Relaxed structures from a DFT study of one Na atom on free-standing monolayer 1H-MoSe2 with O in place of one Se of the upper face

They can include metastable forms and reference structures, such as a clean host or a free molecule. Learned potentials proposed many of the starting structures, and made any amorphous part.

A slab (Mo27NaOSe53, net moment 1 μB), relaxed in r2SCAN+rVV10:
82
Lattice="14.8664 8.5831 0 -14.8664 8.5831 0 0 0 17" pbc="T T F"
Se -0.004 0.007 6.037
Se -1.67 2.861 6.242
Se 1.662 2.862 6.243
Se -11.563 8.598 6.247
Se 11.555 8.599 6.247
Se 4.959 2.867 6.291
Se -9.909 5.72 6.281
Se -6.613 5.724 6.304
Se -3.312 5.721 6.296
Se -0.004 5.734 6.277
Se 3.304 5.721 6.296
Se 6.605 5.725 6.305
Se 9.9 5.72 6.282
Se -8.266 8.589 6.302
Se -4.961 8.584 6.31
Se -1.66 8.582 6.303
Se 1.653 8.582 6.303
Se 4.953 8.584 6.31
Se 8.258 8.589 6.303
Se -6.61 11.443 6.305
Se -3.302 11.442 6.3
Se -0.004 11.432 6.29
Se 3.294 11.442 6.301
Se 6.601 11.443 6.306
Se 9.899 11.449 6.292
Se -1.651 14.294 6.255
Se 1.641 14.294 6.255
Mo -1.567 0.907 7.828
Mo 1.558 0.907 7.828
Mo -0.004 15.377 7.826
Mo -3.299 3.798 7.937
Mo -0.005 3.797 7.899
Mo 3.291 3.799 7.937
Mo -11.58 6.695 7.906
Mo -1.656 6.665 7.949
Mo 1.648 6.666 7.949
Mo 11.57 6.696 7.906
Mo -9.939 9.544 7.943
Mo 9.931 9.543 7.944
Mo -1.639 12.399 7.943
Mo 1.629 12.4 7.944
Mo 6.604 3.816 7.958
Mo -8.274 6.679 7.953
Mo -4.958 6.671 7.962
Mo 4.95 6.672 7.962
Mo 8.266 6.679 7.953
Mo -6.616 9.539 7.963
Mo -3.307 9.54 7.962
Mo -0.004 9.535 7.958
Mo 3.299 9.54 7.963
Mo 6.608 9.539 7.964
Mo -4.951 12.404 7.953
Mo 4.943 12.405 7.953
Mo 8.255 12.398 7.958
O -0.004 0.014 8.865
Se -1.613 2.78 9.545
Se 1.605 2.78 9.544
Se -1.611 14.379 9.545
Se 1.602 14.38 9.546
Se -4.945 2.86 9.603
Se 4.937 2.86 9.603
Se -9.947 5.743 9.591
Se -6.62 5.725 9.613
Se -3.297 5.699 9.605
Se -0.004 5.686 9.586
Se 3.289 5.699 9.605
Se 6.612 5.724 9.613
Se 9.938 5.742 9.591
Se -11.667 8.594 9.554
Se -8.288 8.588 9.607
Se -4.961 8.583 9.617
Se -1.655 8.571 9.611
Se 1.647 8.571 9.612
Se 4.952 8.583 9.618
Se 8.28 8.588 9.607
Se 11.66 8.594 9.555
Se -0.005 11.449 9.608
Se -6.606 11.45 9.613
Se -3.293 11.459 9.608
Se 3.285 11.46 9.608
Se 6.598 11.451 9.614
Na 0.002 16.57 10.963

A slab (Mo27NaOSe53, net moment 1 μB), relaxed in r2SCAN+rVV10:
82
Lattice="14.8664 8.5831 0 -14.8664 8.5831 0 0 0 17" pbc="T T F"
Se -0.013 0.017 6.037
Se -1.674 2.876 6.247
Se 11.549 8.615 6.242
Se -1.652 14.312 6.244
Se 1.634 14.314 6.248
Se -4.97 2.885 6.293
Se 1.658 2.882 6.255
Se 4.959 2.887 6.291
Se -9.913 5.737 6.282
Se -6.614 5.744 6.306
Se -3.314 5.737 6.303
Se -0.008 5.749 6.282
Se 3.302 5.738 6.301
Se 6.6 5.746 6.305
Se 9.894 5.736 6.277
Se -11.563 8.614 6.255
Se -8.267 8.609 6.302
Se -4.962 8.601 6.311
Se -1.66 8.6 6.305
Se 1.648 8.602 6.306
Se 4.948 8.604 6.311
Se 8.252 8.607 6.297
Se -6.611 11.46 6.304
Se -3.307 11.46 6.297
Se -0.008 11.454 6.292
Se 3.29 11.463 6.303
Se 6.598 11.464 6.305
Mo -1.575 0.92 7.827
Mo 1.543 0.915 7.826
Mo -0.011 15.38 7.828
Mo -3.303 3.811 7.944
Mo -0.018 3.815 7.906
Mo 3.304 3.819 7.944
Mo -11.592 6.697 7.906
Mo 8.262 6.7 7.95
Mo 11.571 6.706 7.9
Mo -9.929 9.571 7.945
Mo 9.924 9.557 7.938
Mo -4.953 12.422 7.95
Mo -1.649 12.431 7.938
Mo 1.627 12.434 7.944
Mo -6.614 3.834 7.959
Mo 6.603 3.835 7.959
Mo -8.277 6.698 7.954
Mo -4.962 6.691 7.964
Mo -1.656 6.685 7.953
Mo 1.645 6.685 7.953
Mo 4.947 6.693 7.964
Mo -6.617 9.556 7.964
Mo -3.307 9.56 7.963
Mo -0.007 9.556 7.959
Mo 3.293 9.56 7.964
Mo 6.605 9.557 7.963
Mo 4.941 12.425 7.954
O -0.019 0.014 8.865
Se 1.604 2.805 9.546
Se -11.658 8.605 9.547
Se 11.649 8.607 9.546
Se -1.609 14.402 9.544
Se -1.617 2.788 9.554
Se -4.953 2.869 9.603
Se 4.944 2.879 9.609
Se -6.623 5.743 9.614
Se -3.301 5.718 9.608
Se -0.009 5.705 9.591
Se 3.291 5.722 9.609
Se 6.612 5.747 9.612
Se -9.952 5.759 9.592
Se 9.936 5.76 9.587
Se -8.287 8.607 9.609
Se -4.961 8.602 9.619
Se -1.656 8.594 9.613
Se 1.643 8.595 9.614
Se 4.949 8.604 9.618
Se 8.278 8.605 9.606
Se -6.604 11.47 9.612
Se -3.295 11.484 9.606
Se -0.013 11.477 9.604
Se 3.28 11.483 9.608
Se 6.595 11.47 9.614
Se 1.586 14.406 9.554
Na 0.507 0.315 10.963

A slab (Mo27NaOSe53, net moment 1 μB), relaxed in r2SCAN+rVV10:
82
Lattice="14.8664 8.5831 0 -14.8664 8.5831 0 0 0 17" pbc="T T F"
Na -0.001 15.069 5.731
Se -0.002 0.039 7.656
Se -4.968 2.869 7.936
Se -1.673 2.867 7.888
Se 1.67 2.867 7.889
Se 4.966 2.869 7.936
Se -9.899 5.718 7.929
Se -3.31 5.72 7.945
Se -0.001 5.728 7.926
Se 3.308 5.72 7.945
Se 9.896 5.718 7.929
Se -11.554 8.604 7.886
Se -8.257 8.584 7.948
Se 8.255 8.583 7.948
Se 11.551 8.605 7.886
Se -3.31 11.428 7.943
Se -0.001 11.413 7.926
Se 3.308 11.428 7.942
Se -1.662 14.282 7.911
Se 1.66 14.282 7.912
Se -6.608 5.722 7.954
Se 6.606 5.721 7.954
Se -4.961 8.577 7.959
Se -1.661 8.572 7.951
Se 1.659 8.571 7.951
Se 4.958 8.577 7.959
Se -6.608 11.439 7.955
Se 6.605 11.439 7.955
Mo -1.569 0.909 9.469
Mo 1.566 0.909 9.469
Mo -0.001 3.789 9.546
Mo -11.57 6.704 9.547
Mo 11.568 6.704 9.547
Mo -0.001 15.4 9.47
Mo -3.298 3.798 9.583
Mo 3.297 3.798 9.583
Mo -8.27 6.675 9.601
Mo -4.955 6.667 9.613
Mo -1.653 6.659 9.598
Mo 1.651 6.659 9.598
Mo 4.953 6.667 9.613
Mo 8.267 6.675 9.601
Mo -9.933 9.542 9.581
Mo -6.613 9.534 9.612
Mo -3.307 9.534 9.61
Mo -0.001 9.527 9.599
Mo 3.305 9.534 9.61
Mo 6.611 9.534 9.612
Mo 9.931 9.542 9.581
Mo -8.26 12.395 9.606
Mo -4.947 12.401 9.599
Mo -1.637 12.376 9.579
Mo 1.635 12.375 9.58
Mo 4.945 12.402 9.599
Mo 8.258 12.396 9.606
O -0.002 0.019 10.462
Se -1.614 2.769 11.191
Se 1.612 2.77 11.191
Se -4.941 2.852 11.249
Se 4.938 2.852 11.25
Se -9.951 5.744 11.238
Se -0.001 5.675 11.236
Se 9.949 5.744 11.238
Se -11.666 8.599 11.194
Se 11.664 8.599 11.193
Se -0.001 11.446 11.25
Se -1.591 14.378 11.172
Se 1.588 14.378 11.171
Se -6.618 5.72 11.264
Se -3.294 5.692 11.257
Se 3.292 5.692 11.257
Se 6.616 5.72 11.264
Se -8.291 8.586 11.254
Se -4.959 8.579 11.269
Se -1.651 8.568 11.258
Se 1.649 8.567 11.258
Se 4.956 8.579 11.269
Se 8.288 8.586 11.254
Se -6.602 11.448 11.262
Se 6.6 11.448 11.262
Se -3.288 11.458 11.255
Se 3.286 11.458 11.256

A slab (Mo27NaOSe53, net moment 1 μB), relaxed in r2SCAN+rVV10:
82
Lattice="14.8664 8.5831 0 -14.8664 8.5831 0 0 0 17" pbc="T T F"
Na -1.85 16.081 5.726
Se 0.015 0.014 7.664
Se -4.976 2.875 7.943
Se -1.665 2.863 7.893
Se 1.671 2.867 7.897
Se 4.964 2.868 7.941
Se -0.001 5.729 7.934
Se 9.895 5.712 7.932
Se -11.552 8.598 7.898
Se 11.544 8.611 7.911
Se -3.31 11.424 7.948
Se 0.001 11.416 7.939
Se -1.64 14.273 7.919
Se 1.642 14.295 7.903
Se 4.955 14.303 7.936
Se -6.615 5.724 7.961
Se -3.311 5.718 7.954
Se 3.305 5.723 7.951
Se 6.601 5.724 7.959
Se -8.262 8.584 7.954
Se -4.963 8.575 7.967
Se -1.658 8.572 7.96
Se 1.654 8.577 7.96
Se 4.947 8.583 7.967
Se 8.241 8.586 7.951
Se -6.611 11.435 7.959
Se 3.296 11.441 7.955
Se 6.596 11.446 7.961
Mo -1.548 0.907 9.475
Mo 1.563 0.905 9.476
Mo 0.007 15.387 9.482
Mo -3.296 3.791 9.588
Mo -0.003 3.79 9.553
Mo 3.3 3.799 9.588
Mo 6.605 3.814 9.611
Mo -11.588 6.693 9.557
Mo -8.276 6.678 9.608
Mo -4.959 6.665 9.619
Mo -1.653 6.658 9.606
Mo 1.649 6.662 9.607
Mo 4.949 6.671 9.618
Mo 8.264 6.679 9.603
Mo 11.568 6.686 9.554
Mo -9.932 9.544 9.59
Mo -6.617 9.533 9.618
Mo -3.307 9.533 9.616
Mo -0.002 9.528 9.611
Mo 3.296 9.54 9.619
Mo 6.604 9.538 9.617
Mo 9.912 9.545 9.586
Mo -4.949 12.395 9.602
Mo -1.643 12.38 9.585
Mo 1.628 12.405 9.591
Mo 4.94 12.408 9.608
Mo 8.251 12.399 9.613
O 0.005 0.013 10.476
Se -1.609 2.765 11.199
Se 1.615 2.77 11.195
Se -0.002 5.675 11.244
Se 9.943 5.739 11.24
Se -11.667 8.599 11.199
Se 11.66 8.598 11.187
Se 4.909 14.33 11.247
Se -1.594 14.375 11.182
Se 1.585 14.387 11.198
Se 4.938 2.855 11.256
Se -6.623 5.722 11.27
Se -3.295 5.689 11.261
Se 3.291 5.694 11.263
Se 6.614 5.723 11.266
Se -8.292 8.587 11.263
Se -4.961 8.577 11.274
Se -1.653 8.566 11.267
Se 1.647 8.57 11.269
Se 4.95 8.583 11.274
Se 8.279 8.586 11.26
Se -6.604 11.447 11.266
Se 9.92 11.435 11.254
Se -3.29 11.456 11.261
Se -0.007 11.452 11.258
Se 3.278 11.466 11.262
Se 6.594 11.452 11.269

A slab (Mo27NaOSe53, net moment 1 μB), relaxed in r2SCAN+rVV10:
82
Lattice="14.8664 8.5831 0 -14.8664 8.5831 0 0 0 17" pbc="T T F"
Na -0.016 2.136 5.726
Se 0.002 17.139 7.664
Se -1.687 2.858 7.919
Se 1.685 2.855 7.911
Se -3.319 5.731 7.947
Se -0.002 5.734 7.932
Se -11.556 8.587 7.893
Se 11.557 8.589 7.903
Se -9.89 11.447 7.943
Se 0 11.426 7.94
Se 9.885 11.45 7.939
Se -4.959 14.299 7.936
Se -1.645 14.282 7.898
Se 1.646 14.278 7.897
Se 4.961 14.295 7.934
Se -6.615 5.726 7.96
Se 3.314 5.729 7.95
Se 6.613 5.724 7.961
Se -8.26 8.584 7.953
Se -4.96 8.586 7.966
Se -1.659 8.583 7.959
Se 1.655 8.58 7.959
Se 4.958 8.583 7.966
Se 8.259 8.584 7.955
Se -6.603 11.442 7.961
Se -3.303 11.439 7.954
Se 3.302 11.436 7.951
Se 6.599 11.438 7.96
Mo -13.309 9.463 9.475
Mo 13.32 9.459 9.482
Mo 0.001 15.353 9.476
Mo -3.324 3.809 9.585
Mo 0.005 3.797 9.553
Mo 3.309 3.803 9.586
Mo -8.276 6.678 9.606
Mo -4.959 6.673 9.616
Mo -1.659 6.664 9.602
Mo 1.651 6.662 9.602
Mo 4.957 6.671 9.617
Mo 8.274 6.677 9.608
Mo -9.937 9.535 9.588
Mo -6.616 9.538 9.618
Mo -3.303 9.54 9.617
Mo -0.001 9.532 9.61
Mo 3.301 9.538 9.617
Mo 6.613 9.535 9.618
Mo 9.928 9.546 9.59
Mo -8.255 12.397 9.612
Mo -4.947 12.405 9.608
Mo -1.636 12.405 9.59
Mo 1.639 12.402 9.588
Mo 4.943 12.399 9.606
Mo 8.251 12.396 9.611
Mo -3.278 15.264 9.556
Mo 3.282 15.266 9.553
O 0.007 17.148 10.475
Se -1.621 2.768 11.182
Se 1.615 2.762 11.186
Se -0.002 5.678 11.24
Se -11.669 8.587 11.198
Se 11.666 8.592 11.198
Se -4.913 14.326 11.247
Se 4.914 14.323 11.244
Se -1.588 14.379 11.199
Se 1.59 14.376 11.195
Se -4.947 2.856 11.257
Se -6.623 5.724 11.267
Se -3.301 5.698 11.261
Se 3.295 5.696 11.259
Se 6.619 5.722 11.268
Se -8.293 8.585 11.261
Se -4.959 8.584 11.273
Se -1.652 8.571 11.265
Se 1.648 8.569 11.266
Se 4.957 8.581 11.274
Se 8.289 8.587 11.262
Se -9.924 11.434 11.254
Se 6.597 11.448 11.269
Se -6.601 11.451 11.27
Se -3.285 11.464 11.262
Se 0.002 11.455 11.256
Se 3.284 11.462 11.263
